Relaxed point defects in Li2HfN2 (P-3m1)

Each is one defect in a periodic cell, named by the atoms that it adds and removes. Nearby atoms may have rearranged, and its site needn't be the most stable one. Unless it was free, the lattice is the bulk crystal's, which may come from another functional.

Li in place of one Hf atom (Hf17Li37N36, charge -2, atomic moments summing to 0.7 μB), loosely relaxed in r2SCAN:
90
Lattice="9.7317 0 0 4.8659 8.4279 0 0 0 10.8455" pbc="T T T"
Hf 4.875 2.809 0.002
Li 4.871 8.427 -0.001
N 1.731 0.997 1.245
N 4.875 0.953 1.195
N 8.008 0.992 1.239
N 3.267 3.738 1.198
N 6.47 3.729 1.193
N 9.738 3.728 1.204
N 4.866 6.431 1.242
N 8.099 6.561 1.205
N 11.368 6.557 1.203
Li 9.745 1.735 1.979
Li 8.106 4.676 2.049
Li 11.375 4.678 2.05
Li 9.741 7.51 2.049
Li 6.375 7.571 1.985
Li 13.101 7.563 1.986
Li 3.288 1.892 2.057
Li 6.47 1.895 2.06
Li 4.881 4.653 2.065
Li 4.872 0.944 3.336
Li 1.663 0.959 3.321
Li 8.083 0.955 3.32
Li 3.256 3.74 3.337
Li 6.488 3.739 3.336
Li 9.738 3.689 3.287
Li 4.872 6.518 3.324
Li 8.068 6.581 3.287
Li 11.404 6.58 3.29
N 3.262 1.88 4.246
N 6.484 1.879 4.247
N 9.737 1.871 4.232
N 4.874 4.668 4.249
N 8.109 4.675 4.209
N 11.366 4.679 4.213
N 6.496 7.495 4.233
N 9.738 7.499 4.21
N 12.984 7.494 4.233
Hf 0.008 -0.001 5.418
Hf 3.255 0.004 5.421
Hf 1.629 2.803 5.418
Hf 8.118 2.805 5.419
Hf 3.249 5.618 5.417
Hf 6.495 5.621 5.418
Hf 9.732 5.619 5.376
Hf 11.356 8.426 5.417
Hf 4.868 2.802 5.464
N 1.625 0.931 6.608
N 4.874 0.925 6.629
N 8.116 0.928 6.607
N 3.24 3.748 6.626
N 6.497 3.747 6.624
N 9.736 3.754 6.591
N 8.122 6.549 6.592
N 11.346 6.545 6.591
N 4.869 6.554 6.607
Li 3.205 1.845 7.548
Li 9.737 1.908 7.517
Li 8.12 4.686 7.499
Li 11.351 4.685 7.502
Li 6.524 7.469 7.52
Li 9.736 7.481 7.503
Li 12.943 7.465 7.519
Li 6.543 1.843 7.552
Li 4.87 4.736 7.55
Li 4.869 0.915 8.789
Li 3.233 3.747 8.788
Li 6.502 3.748 8.786
Li 9.727 3.773 8.775
Li 8.138 6.53 8.779
Li 11.319 6.532 8.782
Li 1.508 0.862 8.854
Li 8.234 0.853 8.857
Li 4.862 6.69 8.862
N 3.243 1.87 9.632
N 6.509 1.866 9.634
N 9.744 1.994 9.599
N 4.872 4.692 9.634
N 8.136 4.696 9.643
N 11.342 4.687 9.642
N 6.599 7.432 9.601
N 12.875 7.426 9.596
N 9.732 7.472 9.645
Hf 3.176 0.007 10.842
Hf 1.601 2.742 10.841
Hf 8.152 2.745 10.84
Hf 9.729 5.614 10.835
Hf 3.283 5.679 10.84
Hf 6.455 5.681 10.842
Hf 11.43 8.424 10.839

Hf in place of one N atom (Hf19Li36N35, charge +1), loosely relaxed in r2SCAN:
90
Lattice="9.7317 0 0 4.8659 8.4279 0 0 0 10.8455" pbc="T T T"
Hf 11.298 2.842 0.032
Hf 9.681 0.019 0.051
N 8.024 0.96 1.162
N 6.461 3.747 1.167
N 3.22 3.769 1.189
N 9.676 3.789 1.177
N 4.821 6.548 1.187
N 11.361 6.542 1.18
N 1.652 0.889 1.258
N 4.823 0.902 1.258
N 8.125 6.588 1.258
Li 6.452 1.891 2.038
Li 3.414 2.055 2.04
Li 8.054 4.687 2.032
Li 6.416 7.231 2.034
Li 4.831 4.704 2.08
Li 11.351 4.712 2.064
Li 9.913 7.388 2.056
Li 12.934 7.482 2.068
Li 9.006 2.272 2.153
Li 8.285 8.338 2.616
Hf 1.302 1.104 3.274
Li 6.437 3.75 3.332
Li 8.011 0.78 3.404
Li 5.007 0.989 3.409
Li 3.165 3.797 3.385
Li 9.785 3.943 3.37
Li 8.157 6.403 3.386
Li 11.358 6.54 3.416
Li 4.762 6.619 3.381
N 3.122 1.821 4.122
N 6.457 7.61 4.126
N 6.496 1.888 4.228
N 4.828 4.707 4.222
N 8.089 4.675 4.239
N 9.673 7.519 4.185
N 11.332 4.739 4.299
N 12.901 7.461 4.292
Hf 4.821 2.839 5.448
Hf 8.007 2.879 5.426
Hf 6.445 5.646 5.396
Hf 9.711 5.644 5.444
Hf 12.946 5.636 5.449
Hf 3.201 0.022 5.544
Hf 11.327 8.42 5.461
Hf 11.336 2.88 5.577
Hf 14.547 8.403 5.618
N 8.088 0.947 6.625
N 4.829 0.958 6.629
N 6.452 3.733 6.62
N 9.689 3.742 6.615
N 8.064 6.571 6.632
N 1.606 0.936 6.742
N 3.257 3.75 6.667
N 4.844 6.539 6.676
N 11.296 6.583 6.668
Li 6.461 1.882 7.499
Li 9.674 1.907 7.531
Li 4.857 4.695 7.501
Li 8.066 4.702 7.499
Li 11.338 4.738 7.545
Li 9.7 7.499 7.527
Li 3.231 1.881 7.557
Li 6.473 7.474 7.559
Li 12.909 7.461 7.552
Li 6.44 3.751 8.725
Li 4.854 0.949 8.752
Li 8.094 0.912 8.755
Li 1.566 0.95 8.795
Li 3.208 3.753 8.773
Li 9.722 3.764 8.756
Li 4.825 6.583 8.773
Li 8.087 6.551 8.756
Li 11.301 6.57 8.788
N 6.44 1.882 9.612
N 4.847 4.685 9.642
N 8.073 4.707 9.623
N 9.691 7.503 9.634
N 3.221 1.88 9.678
N 9.704 1.885 9.678
N 11.318 4.677 9.656
N 6.456 7.494 9.677
N 12.944 7.506 9.655
Hf 8.045 2.825 10.737
Hf 6.472 0.01 10.835
Hf 4.836 2.836 10.811
Hf 6.44 5.618 10.795
Hf 9.702 5.622 10.843
Hf 12.94 5.635 10.843
Hf 8.111 8.42 10.766

Hf in place of one N atom (Hf19Li36N35, charge +3), loosely relaxed in r2SCAN:
90
Lattice="9.7317 0 0 4.8659 8.4279 0 0 0 10.8455" pbc="T T T"
Hf 4.817 2.834 0.023
Hf 11.314 2.856 0.033
Hf 9.725 5.678 0.039
N 4.839 0.975 1.231
N 3.227 3.804 1.2
N 6.485 3.805 1.197
N 9.705 3.847 1.179
N 11.335 6.588 1.182
N 8.182 0.947 1.318
N 1.667 0.984 1.285
N 8.125 6.602 1.273
N 4.859 6.697 1.37
Li 6.449 1.951 2.029
Li 4.844 4.616 2.048
Li 8.106 4.672 2.018
Li 12.798 7.47 2.031
Li 11.383 4.737 2.076
Li 9.856 7.54 2.069
Li 3.131 2.05 2.16
Li 9.141 2.408 2.192
Li 6.514 6.37 2.422
Hf 0.4 0.222 2.737
Li 7.825 8.396 2.686
Li 4.523 6.312 3.346
Li 7.762 0.907 3.36
Li 4.922 1.033 3.362
Li 6.491 3.742 3.354
Li 3.238 3.806 3.382
Li 9.797 3.999 3.366
Li 8.405 6.4 3.371
Li 11.345 6.566 3.414
N 6.479 7.461 4.074
N 3.263 1.884 4.23
N 4.854 4.684 4.243
N 8.122 4.678 4.232
N 9.733 7.542 4.223
N 13.041 7.583 4.17
N 6.455 1.913 4.263
N 11.376 4.72 4.262
Hf 3.236 0.04 5.435
Hf 1.692 2.827 5.435
Hf 4.874 2.834 5.423
Hf 6.484 5.672 5.366
Hf 6.454 0.034 5.463
Hf 8.027 2.894 5.496
Hf 9.735 5.634 5.502
Hf 12.961 5.613 5.494
Hf 4.843 8.378 5.624
N 4.852 0.943 6.636
N 1.611 0.968 6.6
N 8.113 0.958 6.624
N 3.205 3.748 6.614
N 6.485 3.741 6.637
N 9.724 3.737 6.584
N 8.1 6.578 6.608
N 11.348 6.58 6.638
N 4.84 6.555 6.651
Li 3.243 1.888 7.525
Li 6.466 1.876 7.531
Li 9.733 1.937 7.502
Li 4.88 4.706 7.51
Li 8.061 4.734 7.527
Li 11.347 4.687 7.537
Li 6.527 7.481 7.537
Li 9.717 7.54 7.522
Li 12.922 7.499 7.563
Li 8.113 0.968 8.744
Li 1.604 0.979 8.765
Li 4.84 0.975 8.776
Li 3.23 3.764 8.783
Li 6.439 3.759 8.753
Li 9.73 3.801 8.765
Li 4.84 6.592 8.755
Li 8.137 6.598 8.767
Li 11.319 6.578 8.774
N 8.074 4.729 9.642
N 3.222 1.906 9.672
N 6.48 1.906 9.674
N 9.716 1.926 9.668
N 4.854 4.743 9.676
N 11.354 4.723 9.671
N 6.482 7.519 9.658
N 9.727 7.549 9.669
N 12.965 7.534 9.657
Hf 8.075 2.88 10.749
Hf 3.226 0.038 10.835
Hf 6.452 0.032 10.822
Hf 9.693 0.034 10.781
Hf 12.931 5.638 10.828
Hf 6.486 5.651 10.767

Hf in place of one N atom (Hf19Li36N35, charge +7), loosely relaxed in r2SCAN:
90
Lattice="9.7317 0 0 4.8659 8.4279 0 0 0 10.8455" pbc="T T T"
Hf 3.264 0.014 0.047
Hf 9.732 5.666 0.032
Hf 6.477 0.014 0.051
N 4.867 0.987 1.233
N 3.245 3.822 1.157
N 6.493 3.824 1.153
N 9.732 3.844 1.158
N 8.15 6.561 1.175
N 11.316 6.558 1.182
N 1.487 0.965 1.379
N 8.225 0.965 1.368
N 4.865 6.69 1.371
Li 3.297 2.071 2.041
Li 6.434 2.08 2.049
Li 9.723 2.272 2.002
Li 4.868 4.631 2.016
Li 8.061 4.696 2.007
Li 11.4 4.686 2.005
Li 9.731 7.536 2.076
Li 12.799 6.727 2.239
Li 6.68 6.837 2.207
Hf 4.842 8.362 2.501
Li 2.369 0.624 3.13
Li 7.299 0.57 3.097
Li 9.733 4.218 3.263
Li 4.857 0.971 3.357
Li 3.22 3.79 3.356
Li 6.513 3.797 3.36
Li 8.288 6.545 3.425
Li 11.169 6.544 3.429
Li 4.893 6.261 3.505
N 6.358 7.569 4.113
N 13.11 7.563 4.103
N 3.251 1.918 4.273
N 6.486 1.911 4.272
N 4.864 4.655 4.298
N 8.096 4.7 4.278
N 11.37 4.705 4.273
N 9.734 7.54 4.282
Hf 4.868 2.818 5.358
Hf 12.946 5.619 5.444
Hf 3.279 0.043 5.519
Hf 6.453 0.043 5.524
Hf 6.527 5.62 5.457
Hf 9.733 5.639 5.542
Hf 1.753 2.892 5.556
Hf 7.98 2.887 5.55
Hf 4.866 8.312 5.652
N 4.865 0.936 6.644
N 1.595 0.964 6.585
N 8.134 0.96 6.587
N 9.732 3.721 6.578
N 3.222 3.772 6.642
N 6.513 3.777 6.637
N 8.093 6.586 6.631
N 11.368 6.584 6.629
N 4.869 6.575 6.655
Li 9.733 1.906 7.503
Li 4.859 4.668 7.531
Li 3.325 1.898 7.568
Li 6.409 1.901 7.57
Li 8.095 4.738 7.582
Li 11.376 4.741 7.582
Li 6.539 7.496 7.586
Li 9.731 7.539 7.571
Li 12.929 7.489 7.585
Li 1.689 1.011 8.725
Li 8.043 1.009 8.72
Li 9.734 3.78 8.748
Li 4.869 6.533 8.714
Li 4.868 0.933 8.83
Li 3.239 3.744 8.755
Li 6.489 3.753 8.752
Li 8.155 6.617 8.785
Li 11.305 6.62 8.785
N 9.737 1.918 9.629
N 4.867 4.734 9.634
N 8.085 4.711 9.637
N 11.379 4.71 9.638
N 6.493 7.543 9.646
N 12.975 7.541 9.645
N 3.233 1.896 9.693
N 6.504 1.897 9.69
N 9.734 7.565 9.708
Hf 9.73 0.053 10.542
Hf 6.526 5.607 10.736
Hf 12.935 5.603 10.726
Hf 4.868 2.835 10.812
Hf 8.095 2.881 10.799
Hf 11.363 2.874 10.804

Hf in place of one N atom (Hf19Li36N35, charge -1), loosely relaxed in r2SCAN:
90
Lattice="9.7317 0 0 4.8659 8.4279 0 0 0 10.8455" pbc="T T T"
Hf 11.303 2.84 0.027
Hf 9.704 5.626 0.001
Hf 9.68 0.019 0.06
N 8.025 0.971 1.16
N 3.225 3.781 1.184
N 6.45 3.752 1.168
N 9.682 3.788 1.179
N 11.36 6.543 1.188
N 4.819 6.552 1.179
N 1.682 0.908 1.268
N 4.83 0.91 1.265
N 8.13 6.594 1.268
Li 6.469 1.899 2.048
Li 3.403 2.062 2.037
Li 8.053 4.673 2.042
Li 6.406 7.217 2.039
Li 9.12 2.208 2.098
Li 4.825 4.709 2.083
Li 11.346 4.704 2.076
Li 9.92 7.38 2.06
Li 12.934 7.489 2.083
Li 8.318 8.324 2.583
Hf 1.341 1.061 3.29
Li 8.032 0.81 3.424
Li 5.007 1.013 3.416
Li 3.175 3.797 3.397
Li 6.429 3.756 3.353
Li 9.76 3.921 3.387
Li 8.136 6.398 3.398
Li 11.341 6.54 3.433
Li 4.761 6.608 3.41
N 3.154 1.87 4.136
N 6.42 7.559 4.137
N 6.508 1.893 4.224
N 4.799 4.709 4.193
N 8.069 4.667 4.22
N 9.65 7.527 4.162
N 11.318 4.733 4.283
N 12.884 7.465 4.276
Hf 4.784 2.823 5.441
Hf 12.956 5.627 5.431
Hf 6.43 5.664 5.406
Hf 3.213 0.016 5.475
Hf 6.457 0.001 5.471
Hf 7.974 2.892 5.462
Hf 11.353 2.875 5.542
Hf 9.688 5.632 5.483
Hf 14.554 8.374 5.608
N 8.078 0.946 6.639
N 9.689 3.764 6.624
N 1.592 0.947 6.721
N 4.841 0.945 6.667
N 6.458 3.729 6.66
N 3.255 3.758 6.693
N 4.844 6.542 6.717
N 8.098 6.565 6.659
N 11.3 6.583 6.675
Li 3.223 1.863 7.536
Li 6.433 1.877 7.498
Li 9.678 1.911 7.495
Li 4.855 4.685 7.494
Li 8.054 4.717 7.491
Li 11.344 4.725 7.528
Li 6.496 7.487 7.543
Li 9.687 7.515 7.512
Li 12.908 7.459 7.546
Li 8.095 0.925 8.747
Li 6.446 3.751 8.726
Li 4.851 0.948 8.751
Li 1.553 0.957 8.788
Li 3.21 3.753 8.765
Li 9.714 3.772 8.752
Li 4.832 6.588 8.776
Li 8.098 6.55 8.754
Li 11.296 6.571 8.778
N 6.437 1.881 9.609
N 4.844 4.678 9.637
N 8.069 4.712 9.63
N 11.317 4.679 9.644
N 9.693 7.5 9.634
N 12.942 7.509 9.646
N 3.217 1.88 9.664
N 9.696 1.888 9.671
N 6.463 7.495 9.67
Hf 8.051 2.829 10.748
Hf 3.235 0.004 10.763
Hf 6.471 0.014 10.832
Hf 4.838 2.839 10.811
Hf 6.444 5.619 10.795
Hf 12.94 5.64 10.839

Hf in place of one N atom (Hf19Li36N35, charge +2, atomic moments summing to 0.7 μB), loosely relaxed in r2SCAN:
90
Lattice="9.7317 0 0 4.8659 8.4279 0 0 0 10.8455" pbc="T T T"
Hf 9.673 0.015 0.039
Hf 11.3 2.846 0.021
Hf 9.702 5.625 0.004
Hf 12.942 5.633 0
N 8.036 0.954 1.17
N 3.224 3.775 1.185
N 6.462 3.75 1.165
N 9.675 3.799 1.167
N 11.36 6.548 1.176
N 4.823 6.559 1.191
N 1.666 0.911 1.273
N 4.826 0.907 1.254
N 8.119 6.594 1.256
Li 6.458 1.897 2.035
Li 3.389 2.047 2.02
Li 8.05 4.685 2.024
Li 6.42 7.224 2.037
Li 9.055 2.27 2.117
Li 4.837 4.706 2.077
Li 11.354 4.716 2.062
Li 9.911 7.392 2.053
Li 12.933 7.487 2.064
Li 8.284 8.342 2.605
Hf 1.29 1.087 3.292
Li 6.443 3.748 3.328
Li 8 0.809 3.399
Li 5 0.996 3.404
Li 3.168 3.787 3.375
Li 9.778 3.95 3.352
Li 8.156 6.397 3.375
Li 4.757 6.604 3.382
Li 11.363 6.553 3.406
N 3.118 1.812 4.109
N 6.438 7.605 4.141
N 6.488 1.891 4.243
N 4.832 4.705 4.231
N 8.085 4.678 4.245
N 9.669 7.52 4.193
N 11.337 4.745 4.291
N 12.918 7.482 4.297
Hf 8.022 2.881 5.428
Hf 6.44 5.633 5.396
Hf 9.716 5.648 5.436
Hf 12.938 5.625 5.446
Hf 3.221 0 5.545
Hf 4.837 2.845 5.463
Hf 11.337 8.424 5.465
Hf 11.323 2.874 5.565
Hf 14.535 8.375 5.67
N 8.079 0.937 6.638
N 4.812 0.958 6.622
N 6.447 3.728 6.605
N 9.691 3.739 6.608
N 8.065 6.573 6.617
N 1.599 0.933 6.715
N 3.237 3.733 6.653
N 4.842 6.524 6.683
N 11.301 6.575 6.666
Li 6.463 1.878 7.511
Li 9.674 1.914 7.539
Li 4.844 4.693 7.51
Li 8.072 4.703 7.506
Li 11.332 4.735 7.549
Li 9.71 7.496 7.536
Li 3.218 1.878 7.562
Li 12.896 7.444 7.573
Li 6.489 7.465 7.572
Li 6.434 3.756 8.726
Li 1.563 0.95 8.791
Li 8.095 0.911 8.758
Li 4.849 0.955 8.753
Li 3.205 3.751 8.776
Li 9.725 3.77 8.759
Li 4.828 6.58 8.779
Li 8.095 6.552 8.76
Li 11.302 6.566 8.797
N 6.446 1.885 9.619
N 4.848 4.687 9.645
N 8.072 4.708 9.618
N 9.696 7.51 9.637
N 3.214 1.88 9.675
N 9.708 1.886 9.675
N 11.32 4.682 9.659
N 6.46 7.5 9.677
N 12.955 7.514 9.663
Hf 8.046 2.835 10.727
Hf 6.468 0.013 10.837
Hf 4.834 2.838 10.815
Hf 6.442 5.618 10.793
Hf 8.112 8.425 10.759

Hf in place of one N atom (Hf19Li36N35, charge +4, atomic moments summing to 0.7 μB), loosely relaxed in r2SCAN:
90
Lattice="9.7317 0 0 4.8659 8.4279 0 0 0 10.8455" pbc="T T T"
Hf 3.196 0.029 0.03
Hf 4.82 2.827 0.002
Hf 8.081 2.865 0.008
Hf 12.954 5.67 0.023
Hf 9.712 5.676 0.051
N 4.81 0.975 1.222
N 3.218 3.805 1.209
N 6.497 3.81 1.226
N 9.736 3.831 1.171
N 11.329 6.602 1.197
N 1.556 0.942 1.309
N 8.189 1.003 1.271
N 8.099 6.597 1.278
N 4.815 6.638 1.387
Li 6.463 1.918 2.037
Li 9.759 2.158 2.01
Li 4.874 4.439 2.08
Li 8.162 4.632 2.051
Li 11.345 4.702 2.076
Li 9.826 7.561 2.058
Li 12.605 7.708 2.063
Li 3.057 2.048 2.151
Li 6.418 5.979 2.616
Li 2.918 0.016 2.73
Hf 5.24 8.254 2.752
Li 3.879 6.005 3.016
Li 4.919 1.06 3.344
Li 7.974 1.144 3.385
Li 3.222 3.749 3.397
Li 6.556 3.691 3.383
Li 9.738 3.918 3.382
Li 8.374 6.457 3.369
Li 11.259 6.553 3.388
N 6.581 7.472 4.115
N 13.095 7.629 4.094
N 3.284 1.908 4.245
N 4.876 4.715 4.192
N 8.101 4.713 4.244
N 11.388 4.73 4.235
N 9.748 7.557 4.219
N 6.483 1.93 4.27
Hf 3.267 0.056 5.448
Hf 6.48 0.064 5.407
Hf 4.88 2.847 5.407
Hf 1.719 2.856 5.443
Hf 6.494 5.674 5.392
Hf 12.985 5.641 5.503
Hf 9.751 5.663 5.497
Hf 8.04 2.928 5.564
Hf 14.577 8.408 5.648
N 1.622 0.996 6.593
N 4.877 0.969 6.621
N 8.123 0.99 6.627
N 3.227 3.786 6.609
N 6.489 3.79 6.642
N 9.736 3.769 6.594
N 4.846 6.583 6.648
N 8.115 6.603 6.622
N 11.368 6.595 6.616
Li 3.263 1.929 7.521
Li 6.435 1.885 7.534
Li 9.766 1.956 7.513
Li 4.897 4.711 7.528
Li 11.345 4.696 7.536
Li 6.53 7.493 7.544
Li 9.753 7.558 7.512
Li 8.065 4.791 7.555
Li 12.909 7.534 7.561
Li 1.638 0.986 8.743
Li 8.091 1.03 8.727
Li 4.808 0.975 8.77
Li 3.251 3.816 8.776
Li 6.475 3.769 8.783
Li 9.683 3.815 8.773
Li 4.835 6.583 8.76
Li 8.142 6.628 8.782
Li 11.324 6.561 8.776
N 9.719 1.924 9.648
N 3.219 1.92 9.678
N 6.468 1.918 9.682
N 4.854 4.75 9.695
N 11.35 4.727 9.672
N 8.074 4.751 9.676
N 6.47 7.542 9.67
N 12.959 7.548 9.66
N 9.713 7.556 9.677
Hf 9.687 0.086 10.712
Hf 6.425 0.045 10.771
Hf 11.339 2.906 10.791
Hf 6.496 5.657 10.801

Hf in place of one N atom (Hf19Li36N35, charge +6, atomic moments summing to 0.5 μB), loosely relaxed in r2SCAN:
90
Lattice="9.7317 0 0 4.8659 8.4279 0 0 0 10.8455" pbc="T T T"
Hf 6.53 0.022 0.034
Hf 11.381 2.879 0.013
Hf 6.518 5.653 0
Hf 9.755 5.676 0.057
N 4.923 0.976 1.227
N 3.228 3.809 1.232
N 6.521 3.814 1.201
N 9.724 3.823 1.184
N 8.127 6.598 1.201
N 8.199 0.914 1.324
N 1.51 0.984 1.3
N 11.358 6.591 1.274
N 4.888 6.6 1.38
Li 3.273 1.926 2.013
Li 9.689 2.127 1.974
Li 11.301 4.64 2.038
Li 6.859 7.693 2.047
Li 6.641 2.054 2.123
Li 4.863 4.402 2.077
Li 8.103 4.709 2.053
Li 9.655 7.559 2.054
Li 13.045 5.865 2.651
Hf 14.211 8.131 2.659
Li 6.82 0.087 2.766
Li 5.899 5.956 2.99
Li 1.801 1.094 3.349
Li 4.793 1.051 3.334
Li 9.715 4.001 3.34
Li 3.159 3.673 3.371
Li 6.528 3.735 3.389
Li 11.123 6.495 3.366
Li 8.226 6.566 3.372
N 12.91 7.501 4.121
N 6.287 7.661 4.074
N 4.857 4.714 4.201
N 11.369 4.716 4.237
N 9.715 7.567 4.231
N 3.23 1.943 4.286
N 6.46 1.92 4.254
N 8.056 4.732 4.253
Hf 3.281 0.079 5.443
Hf 4.856 2.85 5.37
Hf 12.973 5.667 5.413
Hf 6.472 0.068 5.46
Hf 7.99 2.891 5.494
Hf 6.493 5.642 5.493
Hf 9.723 5.674 5.507
Hf 1.721 2.942 5.587
Hf 4.902 8.395 5.669
N 1.59 0.988 6.613
N 4.849 0.972 6.609
N 8.12 0.987 6.578
N 3.23 3.806 6.644
N 6.498 3.802 6.614
N 9.719 3.769 6.584
N 4.863 6.604 6.644
N 8.083 6.608 6.601
N 11.353 6.603 6.611
Li 6.44 1.931 7.538
Li 9.697 1.959 7.523
Li 4.835 4.706 7.547
Li 9.727 7.558 7.531
Li 3.325 1.909 7.562
Li 8.116 4.724 7.561
Li 11.393 4.799 7.578
Li 6.567 7.531 7.591
Li 12.922 7.498 7.567
Li 1.661 1.049 8.726
Li 8.071 0.998 8.739
Li 4.919 0.96 8.789
Li 3.246 3.78 8.799
Li 6.481 3.811 8.773
Li 9.774 3.819 8.777
Li 4.884 6.571 8.762
Li 8.153 6.572 8.79
Li 11.32 6.623 8.802
N 9.744 1.929 9.635
N 3.265 1.918 9.689
N 6.515 1.918 9.679
N 4.878 4.748 9.685
N 8.107 4.729 9.668
N 11.388 4.744 9.685
N 12.997 7.544 9.67
N 6.512 7.555 9.66
N 9.753 7.557 9.686
Hf 9.776 0.102 10.64
Hf 3.307 0.041 10.781
Hf 4.909 2.827 10.83
Hf 8.118 2.914 10.786
Hf 12.968 5.654 10.807

Hf in place of one Li atom (Hf19Li35N36, charge +3), loosely relaxed in r2SCAN:
90
Lattice="9.7317 0 0 4.8659 8.4279 0 0 0 10.8455" pbc="T T T"
Hf 4.868 2.826 0.001
Hf 3.262 5.609 0.002
Hf 6.473 5.609 0.002
Hf 9.731 5.652 0.013
Hf 8.14 8.407 0.01
Hf 11.325 8.408 0.001
N 4.865 0.936 1.179
N 3.25 3.748 1.151
N 6.487 3.75 1.15
N 4.87 6.551 1.151
N 8.12 6.558 1.176
N 11.353 6.553 1.179
N 1.595 0.964 1.265
N 8.143 0.957 1.271
N 9.742 3.706 1.263
Li 3.272 1.919 2.074
Li 6.467 1.914 2.074
Hf 9.733 1.87 2.139
Li 4.867 4.681 2.092
Li 8.059 4.678 2.084
Li 11.409 4.68 2.077
Li 6.461 7.447 2.083
Li 9.74 7.497 2.12
Li 13.004 7.452 2.076
Li 4.868 0.927 3.379
Li 3.252 3.748 3.364
Li 6.481 3.746 3.364
Li 4.866 6.544 3.364
Li 8.127 6.562 3.38
Li 11.347 6.559 3.379
Li 1.875 0.796 3.451
Li 7.866 0.795 3.452
Li 9.737 4.029 3.453
N 3.266 1.876 4.247
N 6.475 1.875 4.247
N 9.736 1.876 4.18
N 4.869 4.683 4.234
N 8.102 4.695 4.245
N 11.369 4.696 4.248
N 6.498 7.476 4.244
N 12.974 7.477 4.246
N 9.736 7.493 4.267
Hf 4.869 2.806 5.407
Hf 6.497 5.622 5.405
Hf 12.975 5.622 5.406
Hf 1.655 2.827 5.463
Hf 8.083 2.826 5.461
Hf 9.736 5.642 5.493
Hf 4.871 8.394 5.459
Hf 8.134 8.418 5.492
Hf 11.338 8.417 5.49
N 1.617 0.94 6.614
N 8.119 0.938 6.614
N 3.236 3.739 6.618
N 6.5 3.739 6.617
N 9.734 3.736 6.615
N 4.867 6.565 6.616
N 4.868 0.93 6.653
N 8.116 6.556 6.654
N 11.351 6.555 6.654
Li 4.87 4.683 7.445
Li 3.258 1.886 7.502
Li 6.483 1.886 7.498
Li 9.736 1.874 7.488
Li 8.1 4.684 7.501
Li 11.373 4.684 7.503
Li 6.486 7.48 7.499
Li 9.736 7.492 7.544
Li 12.985 7.479 7.498
Li 1.651 0.923 8.7
Li 8.087 0.921 8.697
Li 3.302 3.776 8.702
Li 6.435 3.778 8.698
Li 9.735 3.774 8.703
Li 4.87 6.49 8.698
Li 4.868 0.942 8.751
Li 11.361 6.549 8.752
Li 8.107 6.551 8.752
N 3.241 1.867 9.642
N 6.503 1.864 9.642
N 9.736 1.874 9.629
N 4.871 4.684 9.632
N 8.126 4.677 9.644
N 11.349 4.679 9.644
N 6.493 7.508 9.642
N 12.977 7.508 9.642
N 9.74 7.496 9.689
Hf 1.695 2.847 10.664
Hf 8.04 2.849 10.658
Hf 4.868 8.344 10.657

Hf in place of one Li atom (Hf19Li35N36, charge +2, atomic moments summing to 0.7 μB), relaxed in r2SCAN:
90
Lattice="9.7317 0 0 4.8659 8.4279 0 0 0 10.8455" pbc="T T T"
Hf 4.867 2.827 0.01
Hf 8.126 8.424 0.027
Hf 11.341 8.423 0.019
N 4.866 0.96 1.199
N 3.247 3.753 1.156
N 6.489 3.754 1.155
N 4.869 6.557 1.168
N 8.124 6.565 1.188
N 11.348 6.557 1.19
N 1.622 0.964 1.266
N 8.116 0.954 1.27
N 9.742 3.691 1.271
Li 3.283 1.924 2.061
Li 6.455 1.919 2.061
Hf 9.731 1.857 2.142
Li 4.869 4.686 2.072
Li 8.057 4.683 2.066
Li 11.41 4.682 2.059
Li 6.464 7.439 2.075
Li 13 7.443 2.066
Li 9.739 7.504 2.107
Li 1.898 0.792 3.43
Li 7.836 0.785 3.427
Li 4.868 0.93 3.373
Li 3.254 3.749 3.355
Li 6.48 3.746 3.354
Li 9.738 4.025 3.441
Li 4.865 6.543 3.354
Li 8.13 6.564 3.371
Li 11.344 6.56 3.371
N 9.738 1.876 4.192
N 4.87 4.681 4.233
N 8.103 4.694 4.242
N 11.369 4.696 4.245
N 6.5 7.476 4.242
N 12.972 7.477 4.244
N 3.268 1.877 4.253
N 6.473 1.875 4.252
N 9.736 7.494 4.268
Hf 4.869 2.808 5.413
Hf 3.244 5.621 5.405
Hf 6.496 5.622 5.405
Hf 1.654 2.824 5.459
Hf 8.084 2.823 5.457
Hf 9.736 5.64 5.488
Hf 4.869 8.395 5.451
Hf 8.135 8.418 5.496
Hf 11.337 8.416 5.495
N 1.618 0.937 6.614
N 8.119 0.936 6.613
N 3.238 3.74 6.618
N 6.499 3.74 6.617
N 9.734 3.735 6.615
N 4.869 6.563 6.608
N 8.116 6.553 6.644
N 11.352 6.552 6.643
N 4.869 0.928 6.654
Li 3.255 1.881 7.515
Li 6.487 1.883 7.511
Li 9.736 1.867 7.499
Li 4.871 4.696 7.461
Li 8.099 4.687 7.509
Li 11.372 4.687 7.512
Li 6.482 7.47 7.506
Li 12.99 7.469 7.506
Li 9.735 7.483 7.555
Li 1.645 0.905 8.722
Li 8.093 0.906 8.717
Li 3.303 3.773 8.71
Li 6.434 3.775 8.71
Li 9.734 3.77 8.716
Li 4.869 6.517 8.722
Li 4.871 0.929 8.768
Li 8.104 6.562 8.765
Li 11.366 6.562 8.762
N 3.241 1.866 9.632
N 6.504 1.862 9.633
N 9.735 1.869 9.627
N 4.87 4.681 9.623
N 8.125 4.672 9.64
N 11.349 4.674 9.634
N 6.492 7.471 9.62
N 12.977 7.473 9.612
N 9.741 7.473 9.661
Hf 1.696 2.852 10.674
Hf 8.038 2.854 10.673
Hf 4.865 8.374 10.704
Hf 3.264 5.629 10.826
Hf 6.472 5.632 10.824
Hf 9.735 5.681 10.838
